Relaxed structures: amorphous Zn50Ga32Sn18 oxide

A learned potential made each cell by melting and quenching, and DFT then relaxed it at 0 K.

A cell of the glass, with its volume free (Ga14O59Sn8Zn22), relaxed in r2SCAN+rVV10:
103
Lattice="10.7482 0 0 0 10.7482 0 0 0 10.7482" pbc="T T T"
Zn 2.019 4.142 0.046
O 2.142 6.066 0.128
Zn 10.708 9.295 0.139
O 9.447 0.118 0.24
Zn 0.473 1.294 0.254
Zn 0.249 6.418 0.299
Zn 3.281 9.872 0.461
O 7.859 7.371 0.59
Ga 6.567 8.855 0.653
O 6.587 0.14 0.791
Sn 3.806 6.671 1.035
O 8.733 2.57 1.207
O 4.942 4.909 1.174
Zn 6.722 5.909 1.335
O 4.026 0.846 1.369
O 10.684 8.003 1.497
O 10.655 5.084 1.709
O 5.534 7.597 1.832
O 3.067 8.479 1.817
Sn 8.23 0.647 1.879
O 2.383 3.632 1.937
O 1.065 1.138 2.194
Ga 2.718 1.865 2.234
Zn 8.961 7.643 2.172
O 7.791 9.338 2.404
Zn 9.232 3.969 2.467
Zn 1.399 8.244 2.742
O 7.622 5.039 2.79
Zn 4.285 4.162 2.944
O 3.174 5.927 2.886
Zn 5.258 0.914 3.098
Sn 1.237 4.881 3.206
O 7.052 1.51 3.296
Zn 4.461 8.466 3.311
O 9.398 0.656 3.529
O 3.866 2.176 3.678
Ga 0.433 0.567 3.83
O 0.92 6.772 3.915
O 10.323 3.854 4.068
O 8.686 7.314 4.119
O 1.234 9.654 4.084
O 5.562 9.942 4.092
Ga 7.303 8.845 4.176
O 5.233 4.713 4.61
Sn 7.055 5.585 4.588
O 6.236 7.407 4.824
Ga 7.98 1.004 4.864
O 2.264 4.405 4.886
Zn 3.415 6.048 4.901
Ga 10.29 7.112 5.016
O 3.509 8.036 4.97
Zn 2.767 1.989 5.336
O 0.926 1.381 5.359
O 8.047 9.946 5.453
O 3.406 0.122 5.805
Ga 9.678 3.922 5.798
Sn 2.164 9.25 5.834
Ga 5.222 10.645 5.844
O 6.274 1.426 5.939
O 7.828 4.373 5.957
O 8.87 2.033 6.17
O 10.238 5.732 6.22
O 0.204 8.356 6.305
Zn 5.042 7.698 6.41
Zn 4.775 4.198 6.466
Zn 1.771 4.363 6.755
O 4.208 6.057 6.817
O 3.286 2.99 6.931
Zn 9.022 9.205 6.94
Zn 0.056 1.327 7.121
O 5.614 9.361 7.113
O 0.078 3.391 7.255
Sn 7.282 2.434 7.434
O 2.693 8.665 7.68
O 8.736 7.492 7.805
Sn 10.679 6.879 7.938
O 5.857 3.708 8.009
O 1.605 5.785 8.011
O 9.795 10.609 8.047
O 1.667 0.935 8.179
Zn 3.186 6.804 8.402
Ga 3.151 1.942 8.474
O 7.035 0.825 8.656
Zn 1.553 9.831 8.768
Ga 5.708 9.956 8.843
O 8.635 2.96 8.943
Ga 10.305 3.837 8.98
O 4.448 0.722 9.125
Ga 8.501 10.647 9.341
O 0.417 8.198 9.363
O 9.96 5.607 9.469
Zn 8.108 6.796 9.491
O 7.347 9.19 9.569
O 4.555 6.365 9.749
O 3.48 3.302 9.759
Sn 5.177 4.431 9.852
O 0.589 2.996 10.204
O 7.172 5.066 10.226
O 4.899 9.174 10.377
Ga 7.826 3.337 10.572
Ga 5.261 1.179 10.734
O 6.075 2.782 10.721
O 1.548 10.426 10.657

A cell of the glass, with its volume free (Ga14O59Sn8Zn22), relaxed in r2SCAN+rVV10:
103
Lattice="10.7268 0 0 0 10.7268 0 0 0 10.7268" pbc="T T T"
Zn 5.974 3.402 0.156
O 2.661 10.347 0.351
Zn 1.261 4.342 0.541
Sn 8.594 6.186 0.707
Ga 2.81 1.373 0.787
O 7.098 1.772 0.813
O 4.594 7.515 0.931
O 7.792 4.351 0.975
O 9.363 10.501 1.065
Zn 10.083 8.661 1.304
Zn 2.427 8.705 1.385
Zn 5.834 0.423 1.599
O 5.008 4.172 1.648
Sn 3.691 5.715 1.641
O 2.068 6.826 1.895
O 7.318 7.383 1.921
O 4.121 1.185 2.177
Ga 7.745 2.915 2.158
O 2.451 4.065 2.193
Ga 10.642 0.428 2.27
O 1.309 1.633 2.265
O 9.743 6.9 2.326
O 0.77 9.423 2.333
Sn 5.505 8.149 2.626
Ga 4.542 2.902 2.885
O 6.34 9.959 2.977
Zn 0.769 6.424 3.193
O 3.613 8.927 3.188
O 9.126 2.634 3.275
O 4.748 6.362 3.342
O 6.326 2.499 3.357
O 0.093 4.638 3.504
Ga 8.321 7.269 3.594
Sn 1.445 3.144 3.723
Zn 3.458 0.185 3.808
O 9.81 0.08 3.86
O 7.853 5.549 4.213
O 3.387 2.376 4.278
Ga 9.211 4.279 4.296
Zn 0.25 9.304 4.277
O 6.628 7.949 4.426
O 9.446 8.105 4.823
O 1.312 7.394 4.906
Ga 2.957 8.385 4.892
Ga 6.454 9.914 4.907
Ga 9.351 1.408 5.04
O 5.298 4.25 5.116
Sn 5.756 6.208 5.129
O 1.95 10.036 5.138
O 0.405 2.192 5.18
Ga 6.642 2.577 5.191
O 4.687 10.382 5.227
O 2.157 4.371 5.319
O 7.43 0.803 5.358
O 8.344 3.245 5.677
O 4.231 7.458 5.893
Ga 10.507 7.201 6.03
Sn 3.789 3.341 6.121
O 10.179 5.363 6.182
Zn 1.347 0.832 6.28
O 9.585 0.502 6.726
O 5.502 2.254 6.665
Zn 4.291 0.524 6.849
Zn 8.349 4.979 6.813
O 6.793 6.166 6.829
O 6.778 9.373 6.758
O 2.852 1.793 6.999
Sn 1.192 4.59 7.063
Ga 7.824 0.08 7.277
Zn 5.126 8.473 7.332
O 3.167 4.372 7.743
O 10.1 7.933 7.67
Zn 10.386 9.821 7.85
O 1.479 6.291 8.037
O 0.217 3.287 8.139
Zn 6.622 2.927 8.19
O 4.221 9.982 8.303
O 1.138 0.181 8.362
O 7.975 4.255 8.513
Zn 6.187 5.698 8.637
O 6.991 1.1 8.683
O 4.76 7.169 8.79
Zn 8.452 7.95 8.806
O 8.654 9.879 8.854
Ga 3.039 6.571 9.131
Ga 0.61 1.776 9.151
O 5.418 4.06 9.213
Zn 2.517 9.753 9.257
Zn 3.522 3.438 9.431
Zn 5.184 0.398 9.525
Zn 0.371 7.01 9.481
Zn 9.441 3.75 9.557
O 7.296 6.812 9.849
O 2.056 7.983 9.899
O 9.647 1.828 9.954
Sn 8.186 0.451 10.336
Zn 5.823 8.109 10.278
O 4.35 1.893 10.375
O 1.78 2.559 10.384
O 2.99 5.213 10.451
O 9.624 7.712 10.465
O 10.34 5.14 10.609
O 6.358 9.995 10.701

A cell of the glass, with its volume free (Ga14O59Sn8Zn22), relaxed in r2SCAN+rVV10:
103
Lattice="10.8287 0 0 0 10.8287 0 0 0 10.8287" pbc="T T T"
Zn 8.249 4.255 0.312
O 5.223 9.232 0.318
O 10.094 0.591 0.382
O 2.145 3.108 0.432
Ga 5.484 5.134 0.626
O 4.366 1.184 0.725
O 6.413 3.55 0.653
O 1.065 5.743 0.678
O 2.94 7.908 0.816
Zn 8.561 10.381 0.804
Ga 0.878 10.823 0.968
O 7.014 0.709 1.238
Ga 0.728 4 1.249
Sn 8.309 7.045 1.215
Sn 1.048 7.646 1.431
Ga 4.733 8.009 1.599
Ga 3.073 2.074 1.786
O 4.779 6.17 1.948
Zn 5.27 10.785 2.043
O 8.478 5.2 2.058
O 6.809 7.903 2.134
O 9.943 7.786 2.165
O 1.333 1.347 2.301
O 1.024 9.515 2.339
O 3.868 3.644 2.466
O 8.854 10.342 2.724
Zn 3.237 5.484 2.813
O 4.564 9.213 3.003
Ga 7.762 1.027 3.065
O 0.672 3.84 3.069
O 1.751 6.732 3.225
O 6.554 2.463 3.35
Zn 7.7 4.002 3.256
O 9.083 2.358 3.379
Ga 10.25 9.426 3.374
O 3.853 1.208 3.489
Zn 6.396 8.676 3.778
Sn 0.136 1.964 3.851
O 6.544 10.688 3.974
Sn 4.82 2.976 4.145
Zn 3.582 10.312 4.33
Zn 1.401 4.768 4.593
O 6.189 4.574 4.74
O 10.641 0.176 4.752
O 3.489 4.852 4.763
Ga 1.501 7.727 4.8
O 10.586 8.435 4.946
O 2.777 8.887 5.274
O 5.965 7.624 5.387
O 0.903 2.961 5.533
Sn 4.966 5.911 5.724
Ga 6.631 10.568 5.781
O 1.064 6.216 5.889
O 8.078 9.406 5.909
O 4.393 2.492 6.044
O 8.373 6.214 6.145
Zn 7.528 4.463 6.317
O 4.854 10.331 6.358
Zn 2.525 2.641 6.512
Sn 10.115 9.839 6.459
Ga 7.497 7.756 6.587
O 6.764 1.264 6.793
O 8.778 3.155 6.804
Zn 10.104 6.441 6.823
O 3.621 6.697 6.986
Zn 3.757 8.742 6.966
Zn 10.624 3.314 7.229
O 5.973 5.182 7.375
O 1.053 9.79 7.413
Ga 2.004 5.8 7.504
Sn 4.871 1.171 7.611
O 9.657 8.179 7.732
O 9.458 0.334 7.786
Ga 8.246 1.694 7.789
O 2.672 4.112 7.89
O 2.906 1.352 7.99
O 0.038 5.075 8.02
O 6.633 8.02 8.184
Zn 4.522 4.342 8.408
Zn 1.145 0.489 8.529
O 0.461 2.274 8.711
O 3.498 8.864 8.869
O 5.165 2.67 8.979
Zn 6.327 6.339 8.977
Zn 1.545 8.77 8.986
O 1.608 6.73 9.056
O 5.677 0.183 9.252
Zn 2.281 2.729 9.411
O 7.974 2.14 9.588
Ga 9.626 8.29 9.57
Zn 6.437 9.231 9.653
Ga 0.141 5.562 9.829
O 4.561 5.631 9.893
Zn 3.399 7.159 9.906
Zn 9.927 2.061 10.073
O 9.483 6.564 10.262
Zn 3.806 10.284 10.287
O 1.998 0.145 10.356
Sn 6.127 1.787 10.549
O 0.347 8.736 10.535
O 8.182 8.834 10.587
O 7.04 5.991 10.74
O 10.156 3.908 10.794

A cell of the glass, with its volume free (Ga14O59Sn8Zn22), relaxed in r2SCAN+rVV10:
103
Lattice="10.6497 0 0 0 10.6497 0 0 0 10.6497" pbc="T T T"
O 4.829 0.306 0.293
Zn 3.537 3.261 0.404
O 8.6 5.337 0.528
O 2.066 1.957 0.635
O 0.966 6.925 0.627
O 1.795 9.653 0.768
O 8.298 2.52 0.859
O 5.472 3.318 1.022
O 0.363 4.086 1.029
Zn 3.016 0.318 1.31
O 5.627 5.977 1.346
Sn 0.113 2.051 1.404
O 9.105 7.991 1.371
O 6.544 8.652 1.415
O 9.983 0.198 1.639
Sn 1.914 5.419 1.656
Sn 8.241 9.859 1.827
Zn 5.616 1.501 1.855
Zn 4.778 7.821 1.94
Zn 7.314 6.856 2.11
Ga 0.139 7.648 2.111
Ga 9.561 4.761 2.235
O 3.268 4.063 2.416
O 3.072 6.887 2.39
Ga 5.19 4.521 2.546
O 7.007 0.485 2.725
O 3.922 1.128 2.848
O 0.286 5.9 2.905
O 9.708 3.04 3.033
O 8.012 5.265 3.124
Zn 7.898 2.203 3.211
O 1.02 1.42 3.268
Zn 0.211 10.358 3.391
O 6.074 2.994 3.537
O 1.031 8.569 3.531
Zn 2.723 2.469 3.551
O 4.388 8.817 3.642
O 9.161 9.368 3.694
Ga 2.751 7.947 3.858
O 7.073 7.603 4.06
Zn 4.71 0.052 4.224
O 5.334 5.359 4.236
Ga 8.072 6.158 4.727
O 1.619 3.514 4.782
Zn 7.547 9.38 4.821
O 8.757 1.375 4.851
Sn 10.613 2.286 4.943
Zn 5.281 7.216 4.905
Ga 5.718 3.778 5.188
Zn 10.273 8.375 5.15
O 9.758 6.562 5.26
O 3.275 6.92 5.306
Zn 2.876 4.84 5.519
O 6.274 0.011 5.589
O 3.636 0.105 5.86
O 0.552 0.53 5.938
Zn 0.172 5.212 6.003
Ga 7.483 1.319 6.195
O 9.814 3.647 6.164
O 4.23 3.729 6.241
O 6.806 3.002 6.458
O 7.396 5.727 6.451
O 8.672 8.895 6.469
O 5.869 8.095 6.596
O 1 8.568 6.579
O 1.736 5.676 6.91
Ga 4.942 9.732 6.853
Ga 2.107 10.308 6.855
Ga 2.809 7.308 7.124
Zn 8.255 4.072 7.225
Zn 9.877 10.412 7.201
Sn 7.612 7.488 7.448
O 3.4 8.951 7.613
O 8.469 0.952 7.709
Zn 4.84 4.13 7.998
Ga 0.132 7.917 8.154
O 3.921 6.004 8.265
O 9.361 6.726 8.425
O 1.94 0.466 8.505
O 5.592 10.425 8.472
Ga 2.187 5.387 8.81
O 1.062 3.996 8.938
O 1.698 7.244 8.871
O 10.15 9.439 8.921
Zn 1.742 2.236 9.072
O 3.817 2.728 9.106
O 8.598 3.615 9.054
Ga 4.951 1.315 9.326
O 6.036 5.037 9.315
O 6.543 2.218 9.439
O 7.046 7.803 9.354
Sn 8.432 1.462 9.637
Zn 10.122 4.419 9.867
O 10.413 1.569 10.033
Zn 0.767 10.421 9.976
Ga 4.775 6.166 10.097
Sn 5.982 9.339 10.19
Zn 8.753 7.166 10.271
O 4.398 7.983 10.505
Zn 2.39 8.135 10.472
O 7.747 10.393 10.515
Sn 7.128 3.922 10.553
O 3.108 5.216 10.59

A cell of the glass, with its volume free (Ga14O56Sn7Zn21), relaxed in r2SCAN+rVV10:
98
Lattice="10.6878 0 0 0 10.6878 0 0 0 10.6878" pbc="T T T"
Zn 1.251 9.198 0.005
O 6.74 1.805 0.25
Ga 8.45 9.609 0.296
O 9.381 5.257 0.644
O 1.28 0.353 0.659
Ga 3.141 0.539 0.73
O 5.679 7.359 0.656
O 6.35 4.518 0.828
O 9.383 0.462 0.944
Ga 5.411 2.875 0.93
Zn 2.072 5.959 0.864
O 0.901 7.578 1.072
O 8.667 7.947 1.187
O 3.637 9.608 1.504
Ga 10.463 3.589 1.552
O 7.079 10.036 1.635
O 3.802 2.008 1.695
Ga 7.879 4.857 1.706
O 3.819 5.258 1.719
Zn 5.542 8.92 1.719
Sn 7.698 1.261 1.921
O 1.177 4.703 1.939
O 8.661 3.207 2.168
Zn 2.707 3.599 2.232
Zn 0.109 0.441 2.563
O 6.111 2.288 2.738
O 0.608 2.289 2.773
Ga 0.877 7.876 2.93
Ga 8.432 7.527 2.958
O 7.448 5.975 3.103
Zn 4.181 6.299 3.293
Ga 3.393 9.17 3.342
O 1.228 9.694 3.38
O 8.796 0.807 3.545
O 5.033 8.078 3.523
Ga 4.547 1.674 3.577
O 10.123 7.052 3.59
O 2.497 7.436 3.748
O 2.951 2.726 4.072
O 4.202 10.64 4.065
Zn 8.526 2.636 4.302
O 8.071 8.543 4.453
Sn 0.965 2.886 4.717
O 9.996 3.91 4.659
O 4.638 5.13 4.747
Zn 6.564 5.37 4.773
Zn 8.051 10.436 5.046
Zn 6.158 8.213 5.111
O 5.126 2.131 5.354
O 7.554 3.911 5.434
Zn 1.373 9.886 5.426
Zn 9.609 7.585 5.45
O 0.588 1.061 5.578
O 1.912 4.519 5.616
Zn 1.872 6.559 5.634
Sn 3.752 3.619 5.807
Zn 4.792 0.271 6.031
O 8.22 1.433 6.09
O 0.698 8.15 6.099
O 6.365 9.828 6.173
O 6.485 6.687 6.336
Ga 9.222 4.345 6.357
O 3.055 10.127 6.473
O 9.163 6.17 6.631
Zn 6.689 2.718 6.694
O 9.346 9.798 6.968
O 3.105 6.863 7.072
Sn 9.906 1.163 7.154
Zn 4.815 6.11 7.212
O 10.325 3.153 7.301
O 3.019 2.196 7.388
O 4.844 4.136 7.389
Zn 7.54 9.649 7.65
Ga 7.61 6.047 7.818
Zn 10.412 8.458 7.936
O 5.776 1.591 7.985
O 7.986 4.238 8.075
Sn 2.59 0.287 8.171
O 0.676 0.639 8.537
Ga 4.38 2.686 8.613
Ga 2.333 7.297 8.646
O 5.857 6.268 8.895
O 0.507 6.88 8.92
O 8.968 1.353 8.999
Zn 9.386 3.481 9.128
O 8.364 7.2 9.094
O 2.323 9.115 9.09
Zn 7.052 1.071 9.246
O 7.186 9.722 9.527
O 3.686 0.952 9.702
Zn 6.598 7.876 9.775
O 3.098 6.319 9.998
O 10.042 9.093 9.968
Ga 10.53 1.087 10.209
O 4.39 3.643 10.19
O 10.604 2.916 10.516
Sn 9.871 7.017 10.468
Sn 4.9 5.643 10.624

A cell of the glass, with its volume free (Ga14O59Sn8Zn22), relaxed in r2SCAN+rVV10:
103
Lattice="10.7204 0 0 0 10.7204 0 0 0 10.7204" pbc="T T T"
Sn 2.092 4.645 0.061
Zn 4.492 7.179 0.299
O 9.183 7.614 0.497
O 3.738 3.677 0.647
O 5.135 0.61 0.666
O 1.763 1.669 0.722
O 9.337 2.264 0.726
Sn 0.26 8.583 0.711
Sn 3.137 0.258 0.763
O 6.401 2.993 0.852
Zn 9.839 4.323 0.899
Zn 6.956 5.178 0.939
O 2.849 6.271 1.01
O 2.077 9.234 1.246
Zn 9.274 0.398 1.534
Ga 6.371 9.4 1.545
O 4.72 8.537 1.744
O 0.985 4.305 1.854
O 7.352 0.157 2.035
Ga 6.221 1.613 2.141
O 8.634 5.306 2.12
O 0.396 7.03 2.117
Ga 4.43 3.941 2.364
O 9.846 9.254 2.402
O 5.778 5.237 2.517
O 7.152 7.937 2.509
Zn 1.147 2.408 2.571
Sn 9.062 7.302 2.586
O 3.405 0.047 2.781
Sn 1.909 5.935 2.854
Ga 2.985 8.977 2.913
O 10.365 1.193 2.99
O 4.748 2.266 3.061
Zn 5.442 7.112 3.147
Zn 7.497 4.392 3.427
O 3.241 4.625 3.52
O 7.327 2.453 3.627
O 3.382 7.279 3.59
Zn 0.221 10.235 3.703
O 2.119 2.276 4.226
Ga 3.646 1.151 4.283
Zn 9.12 1.827 4.341
O 1.688 9.185 4.277
O 9.232 6.838 4.515
O 5.486 0.283 4.672
O 1.454 5.915 4.826
O 5.339 7.942 5.129
Ga 6.441 1.806 5.206
O 10.123 3.224 5.16
O 7.284 5.093 5.16
Zn 2.565 4.12 5.295
Zn 7.403 7.019 5.542
Ga 3.604 7.163 5.478
Ga 0.019 6.705 5.566
O 7.77 8.956 5.589
O 10.683 0.106 5.694
Ga 6.04 9.613 5.711
Zn 0.797 2.002 5.769
O 3.007 0.442 5.945
O 7.995 1.089 5.966
O 5.065 2.748 5.97
Zn 9.025 4.431 6.068
Zn 5.678 4.579 6.132
Ga 1.666 9.794 6.098
O 3.889 5.487 6.185
Ga 9.274 9.693 6.337
O 10.719 8.329 6.439
O 2.798 8.282 6.732
O 1.973 3.121 6.902
O 10.372 5.635 7.081
Zn 3.549 1.901 7.176
O 6.347 6.386 7.199
O 7.94 3.764 7.505
O 5.698 9.743 7.598
Zn 8.462 1.883 7.68
Zn 0.848 4.338 7.976
Zn 5.614 7.903 8.004
O 1.435 10.142 8.048
Zn 4.018 5.493 8.154
Zn 10.211 7.427 8.205
O 9.111 9.576 8.167
O 10.242 1.648 8.488
Sn 7.278 5.258 8.64
O 8.424 6.947 8.666
Sn 2.552 8.612 8.74
O 5.461 4.411 8.795
Ga 10.485 10.57 8.8
O 4.376 1.617 8.873
O 2.354 5.184 8.914
O 4.083 7.349 9.074
O 7.256 1.336 9.228
Sn 5.61 0.112 9.35
O 0.892 7.832 9.598
O 3.683 9.896 9.818
Zn 4.963 3.041 10.024
O 0.334 4.033 9.996
Ga 7.762 7.859 10.102
O 8.178 4.401 10.229
Zn 0.235 2.052 10.269
O 6.38 6.58 10.423
O 6.682 9.331 10.358
Ga 7.844 2.566 10.45
O 10.436 10.376 10.66
